Relaxed crystal structures

NiCoIr2O6 (P-1), relaxed in r2SCAN+U:
{"group": "P-1", "cell": {"a": 5.001, "b": 5.05, "c": 9.932, "alpha": 80.39, "beta": 85.63, "gamma": 64.48}, "sites": [["Ni", "2i", 0.0162, 0.4021, 0.7492], ["Co", "1a", 0, 0, 0], ["Co", "1g", 0, 0.5, 0.5], ["Ir", "2i", 0.3469, 0.8464, 0.4998], ["Ir", "2i", 0.3517, 0.3439, 0.9993], ["O", "2i", 0.0009, 0.6679, 0.8899], ["O", "2i", 0.0043, 0.8765, 0.3934], ["O", "2i", 0.2996, 0.6489, 0.1191], ["O", "2i", 0.3182, 0.2214, 0.3762], ["O", "2i", 0.3303, 0.0578, 0.8947], ["O", "2i", 0.3405, 0.4722, 0.6071]]}

NiCoIr2O6 (P1), relaxed in r2SCAN+U:
{"group": "P1", "cell": {"a": 5.483, "b": 5.589, "c": 5.669, "alpha": 56.15, "beta": 52.68, "gamma": 53.01}, "sites": [["Ni", "1a", 0.354, 0.354, 0.354], ["Co", "1a", 0.6334, 0.6463, 0.6359], ["Ir", "1a", 0.1763, 0.1501, 0.1439], ["Ir", "1a", 0.8106, 0.8511, 0.8473], ["O", "1a", 0.5676, 0.9527, 0.2443], ["O", "1a", 0.2212, 0.5678, 0.9276], ["O", "1a", 0.9281, 0.2404, 0.5452], ["O", "1a", 0.4188, 0.058, 0.7413], ["O", "1a", 0.7624, 0.4335, 0.0728], ["O", "1a", 0.063, 0.7576, 0.4469]]}

NiCoIr2O6 (P21/m), relaxed in r2SCAN+U:
{"group": "P2_1/m", "cell": {"a": 4.918, "b": 3.109, "c": 14.193, "beta": 83.07}, "sites": [["O", "2e", 0.2918, 0.25, 0.0166], ["Ir", "2e", 0.4123, 0.75, 0.0932], ["O", "2e", 0.5732, 0.25, 0.1549], ["O", "2e", 1.0637, 0.75, 0.1775], ["Ir", "2e", 0.8645, 0.25, 0.2388], ["O", "2e", 0.6672, 0.75, 0.3159], ["O", "2e", 0.1056, 0.25, 0.341], ["Ni", "2e", 0.4409, 0.25, 0.408], ["Co", "2e", 0.9428, 0.75, 0.4189], ["O", "2e", 0.7265, 0.25, 0.5034]]}

NiCoIr2O6 (P2/m), relaxed in r2SCAN+U:
{"group": "P2/m", "cell": {"a": 4.852, "b": 3.121, "c": 27.333, "beta": 90.65}, "sites": [["Ir", "1a", 0, 0, 0], ["O", "2n", 0.821, 0.5, 0.0322], ["O", "2m", 0.3217, 0, 0.0449], ["Ir", "2n", 0.5047, 0.5, 0.0772], ["O", "2m", 0.6882, 0, 0.1093], ["O", "2n", 0.1887, 0.5, 0.1217], ["Ir", "2m", 0.0143, 0, 0.1535], ["O", "2n", 0.8435, 0.5, 0.1931], ["O", "2m", 0.2941, 0, 0.2065], ["Ni", "2m", 0.6572, 0, 0.2409], ["Co", "2n", 0.1606, 0.5, 0.2465], ["O", "2m", 0.9801, 0, 0.2906], ["O", "2n", 0.523, 0.5, 0.2868], ["Co", "2m", 0.3426, 0, 0.3307], ["Ni", "2n", 0.846, 0.5, 0.3362], ["O", "2n", 0.2091, 0.5, 0.3708], ["O", "2m", 0.6589, 0, 0.3844], ["Ir", "2n", 0.4883, 0.5, 0.4239], ["O", "2m", 0.3153, 0, 0.4558], ["O", "2n", 0.8176, 0.5, 0.4673], ["Ir", "1c", 0, 0, 0.5]]}

NiCoIr2O6 (Pmn21), relaxed in r2SCAN+U:
{"group": "Pmn2_1", "cell": {"a": 3.105, "b": 13.853, "c": 4.823}, "sites": [["Ni", "2a", 0, 0.0994, 0], ["Co", "2a", 0, 0.9137, 0.0056], ["Ir", "2a", 0, 0.2715, 0.3615], ["Ir", "2a", 0, 0.5771, 0.3561], ["O", "2a", 0, 0.1677, 0.6385], ["O", "2a", 0, 0.3583, 0.0371], ["O", "2a", 0, 0.488, 0.6757], ["O", "2a", 0, 0.6645, 0.0366], ["O", "2a", 0, 0.809, 0.6858], ["O", "2a", 0, 0.9934, 0.3582]]}

NiCoIr2O6 (Pmn21), relaxed in r2SCAN+U:
{"group": "Pmn2_1", "cell": {"a": 3.125, "b": 54.188, "c": 4.801}, "sites": [["O", "2a", 0, 0.0002, 0.3673], ["Co", "2a", 0, 0.0236, 0.0305], ["Ni", "2a", 0, 0.9766, 0.0292], ["O", "2a", 0, 0.0459, 0.685], ["O", "2a", 0, 0.9533, 0.6926], ["Ni", "2a", 0, 0.0692, 0.3503], ["Co", "2a", 0, 0.931, 0.3494], ["O", "2a", 0, 0.092, 0.0114], ["O", "2a", 0, 0.9082, 0.0093], ["Co", "2a", 0, 0.1149, 0.6721], ["Ni", "2a", 0, 0.8855, 0.6704], ["O", "2a", 0, 0.1369, 0.3221], ["O", "2a", 0, 0.8619, 0.345], ["Ni", "2a", 0, 0.1613, -0.0112], ["Co", "2a", 0, 0.8406, -0.006], ["O", "2a", 0, 0.1796, 0.6309], ["O", "2a", 0, 0.8141, 0.6731], ["Ir", "2a", 0, 0.206, 0.3471], ["O", "2a", 0, 0.7779, 0.0222], ["O", "2a", 0, 0.2285, 0.0232], ["Ir", "2a", 0, 0.7552, 0.3416], ["O", "2a", 0, 0.261, 0.6599], ["O", "2a", 0, 0.7321, 0.6595], ["Ir", "2a", 0, 0.2841, 0.3419], ["O", "2a", 0, 0.6998, 0.0247], ["O", "2a", 0, 0.3072, 0.0244], ["Ir", "2a", 0, 0.6767, 0.3416], ["O", "2a", 0, 0.3394, 0.6585], ["O", "2a", 0, 0.6535, 0.6581], ["Ir", "2a", 0, 0.3626, 0.3415], ["O", "2a", 0, 0.6213, 0.0247], ["O", "2a", 0, 0.3858, 0.0246], ["Ir", "2a", 0, 0.5982, 0.3413], ["O", "2a", 0, 0.4179, 0.658], ["O", "2a", 0, 0.575, 0.6579], ["Ir", "2a", 0, 0.4411, 0.3413], ["O", "2a", 0, 0.5428, 0.0247], ["O", "2a", 0, 0.4643, 0.0247], ["Ir", "2a", 0, 0.5196, 0.3413], ["O", "2a", 0, 0.4964, 0.658]]}

NiCoIr2O6 (Pmn21), relaxed in r2SCAN+U:
{"group": "Pmn2_1", "cell": {"a": 3.127, "b": 60.664, "c": 4.311}, "sites": [["O", "2a", 0, 0.005, 0.3073], ["Ir", "2a", 0, 0.9808, 0.0083], ["O", "2a", 0, 0.0334, 0.7094], ["O", "2a", 0, 0.9566, 0.7094], ["Ir", "2a", 0, 0.0576, 0.0083], ["O", "2a", 0, 0.9282, 0.3071], ["O", "2a", 0, 0.0818, 0.3071], ["Ir", "2a", 0, 0.904, 0.0082], ["O", "2a", 0, 0.1101, 0.7094], ["O", "2a", 0, 0.8798, 0.7095], ["Ir", "2a", 0, 0.1344, 0.0081], ["O", "2a", 0, 0.8515, 0.3063], ["O", "2a", 0, 0.1587, 0.3064], ["Ir", "2a", 0, 0.8272, 0.0085], ["O", "2a", 0, 0.1868, 0.7115], ["O", "2a", 0, 0.8028, 0.712], ["Ir", "2a", 0, 0.2111, 0.0075], ["O", "2a", 0, 0.7752, 0.3], ["O", "2a", 0, 0.2358, 0.3011], ["Ir", "2a", 0, 0.7504, 0.0105], ["O", "2a", 0, 0.262, 0.732], ["O", "2a", 0, 0.7251, 0.7273], ["Ir", "2a", 0, 0.2876, 0.0076], ["O", "2a", 0, 0.701, 0.2613], ["O", "2a", 0, 0.3191, 0.1982], ["Co", "2a", 0, 0.3225, 0.6667], ["Co", "2a", 0, 0.6576, 0.6741], ["O", "2a", 0, 0.6548, 0.1758], ["O", "2a", 0, 0.3678, 0.1793], ["Co", "2a", 0, 0.3693, 0.6801], ["Co", "2a", 0, 0.6077, 0.6833], ["O", "2a", 0, 0.6066, 0.1851], ["O", "2a", 0, 0.4169, 0.188], ["Ni", "2a", 0, 0.4171, 0.6864], ["Ni", "2a", 0, 0.5595, 0.6879], ["O", "2a", 0, 0.5593, 0.1879], ["O", "2a", 0, 0.4644, 0.1878], ["Ni", "2a", 0, 0.4644, 0.6879], ["Ni", "2a", 0, 0.5119, 0.6879], ["O", "2a", 0, 0.5119, 0.1879]]}

NiCoIr2O6 (R3), relaxed in r2SCAN+U:
{"group": "R3", "cell": {"a": 5.143, "c": 13.632}, "sites": [["Ir", "3a", 0, 0, 0], ["Ir", "3a", 0, 0, 0.5039], ["Ni", "3a", 0, 0, 0.3043], ["Co", "3a", 0, 0, 0.793], ["O", "9b", 0.0352, 0.3527, 0.0762], ["O", "9b", 0.6511, 0.9718, 0.5775]]}

NiCoIr2O6 (I41/amd), relaxed in r2SCAN+U:
{"group": "I4_1/amd", "origin": 2, "cell": {"a": 6.114, "c": 24.848}, "sites": [["Co", "8e", 0, 0.25, 0.0363], ["Ni", "8d", 0, 0, 0.5], ["Ir", "16h", 0, 0.0042, 0.1651], ["O", "16h", 0, 0.5215, 0.0821], ["O", "16h", 0, 0.5433, 0.4177], ["O", "16h", 0, 0.523, 0.7552]]}

NiCoIr2O6 (Pmmm), relaxed in r2SCAN+U:
{"group": "Pmmm", "cell": {"a": 6.276, "b": 3.143, "c": 21.299}, "sites": [["Ir", "1a", 0, 0, 0], ["Ir", "1f", 0.5, 0.5, 0], ["O", "2i", 0.3088, 0, 0], ["O", "2r", 0, 0.5, 0.0564], ["O", "2t", 0.5, 0.5, 0.0935], ["Ir", "2s", 0.5, 0, 0.1521], ["Ir", "2r", 0, 0.5, 0.1479], ["O", "4w", 0.191, 0, 0.1485], ["O", "2t", 0.5, 0.5, 0.2114], ["O", "2r", 0, 0.5, 0.2373], ["Co", "2q", 0, 0, 0.2852], ["Ir", "2t", 0.5, 0.5, 0.3042], ["O", "4w", 0.2958, 0, 0.3116], ["O", "2t", 0.5, 0.5, 0.4013], ["O", "2r", 0, 0.5, 0.4051], ["Ni", "4w", 0.242, 0, 0.4048], ["Co", "1g", 0, 0.5, 0.5], ["Co", "1h", 0.5, 0.5, 0.5], ["O", "2j", 0.2586, 0, 0.5]]}

NiCoIr2O6 (Pmn21), relaxed in r2SCAN+U:
{"group": "Pmn2_1", "cell": {"a": 3.125, "b": 30.326, "c": 4.323}, "sites": [["O", "2a", 0, 0.0102, 0.306], ["Ir", "2a", 0, 0.9616, 0.0086], ["O", "2a", 0, 0.0664, 0.7114], ["O", "2a", 0, 0.913, 0.7118], ["Ir", "2a", 0, 0.115, 0.0076], ["O", "2a", 0, 0.8576, 0.3006], ["O", "2a", 0, 0.1643, 0.302], ["Ir", "2a", 0, 0.8083, 0.0112], ["O", "2a", 0, 0.2165, 0.7324], ["O", "2a", 0, 0.7578, 0.7283], ["Ir", "2a", 0, 0.2678, 0.0093], ["O", "2a", 0, 0.7093, 0.265], ["O", "2a", 0, 0.3306, 0.2006], ["Co", "2a", 0, 0.3375, 0.6677], ["Co", "2a", 0, 0.6228, 0.6749], ["O", "2a", 0, 0.6167, 0.1784], ["O", "2a", 0, 0.4279, 0.1796], ["Ni", "2a", 0, 0.4304, 0.6782], ["Ni", "2a", 0, 0.5249, 0.6793], ["O", "2a", 0, 0.523, 0.1793]]}

NiCoIr2O6 (Pmn21), relaxed in r2SCAN+U:
{"group": "Pmn2_1", "cell": {"a": 3.128, "b": 29.081, "c": 4.715}, "sites": [["Ni", "2a", 0, 0.1437, 0.0023], ["Ni", "2a", 0, 0.1668, 0.5], ["Co", "2a", 0, 0.0304, 0.0176], ["Co", "2a", 0, 0.9224, 0.0232], ["Ir", "2a", 0, 0.3138, 0.4918], ["Ir", "2a", 0, 0.4628, 0.4923], ["Ir", "2a", 0, 0.6116, 0.4926], ["Ir", "2a", 0, 0.7604, 0.4924], ["O", "2a", 0, 0.0859, 0.7768], ["O", "2a", 0, 0.2093, 0.1811], ["O", "2a", 0, 0.2673, 0.7936], ["O", "2a", 0, 0.3589, 0.1804], ["O", "2a", 0, 0.4181, 0.8052], ["O", "2a", 0, 0.5074, 0.1787], ["O", "2a", 0, 0.567, 0.806], ["O", "2a", 0, 0.6569, 0.1816], ["O", "2a", 0, 0.7145, 0.7976], ["O", "2a", 0, 0.8174, 0.2525], ["O", "2a", 0, 0.8684, 0.7771], ["O", "2a", 0, 0.9753, 0.7721]]}

Co3Ir2O7 (Pmn21), relaxed in r2SCAN+U:
{"group": "Pmn2_1", "cell": {"a": 3.118, "b": 18.139, "c": 4.349}, "sites": [["O", "2a", 0, 0.0196, 0.3], ["Ir", "2a", 0, 0.936, 0.0148], ["O", "2a", 0, 0.105, 0.7379], ["O", "2a", 0, 0.8514, 0.7336], ["Ir", "2a", 0, 0.1908, 0.0126], ["O", "2a", 0, 0.7708, 0.2683], ["O", "2a", 0, 0.2954, 0.2034], ["Co", "2a", 0, 0.3071, 0.6673], ["Co", "2a", 0, 0.6276, 0.676], ["O", "2a", 0, 0.617, 0.1775], ["O", "2a", 0, 0.4563, 0.1813], ["Co", "2a", 0, 0.4638, 0.6773]]}
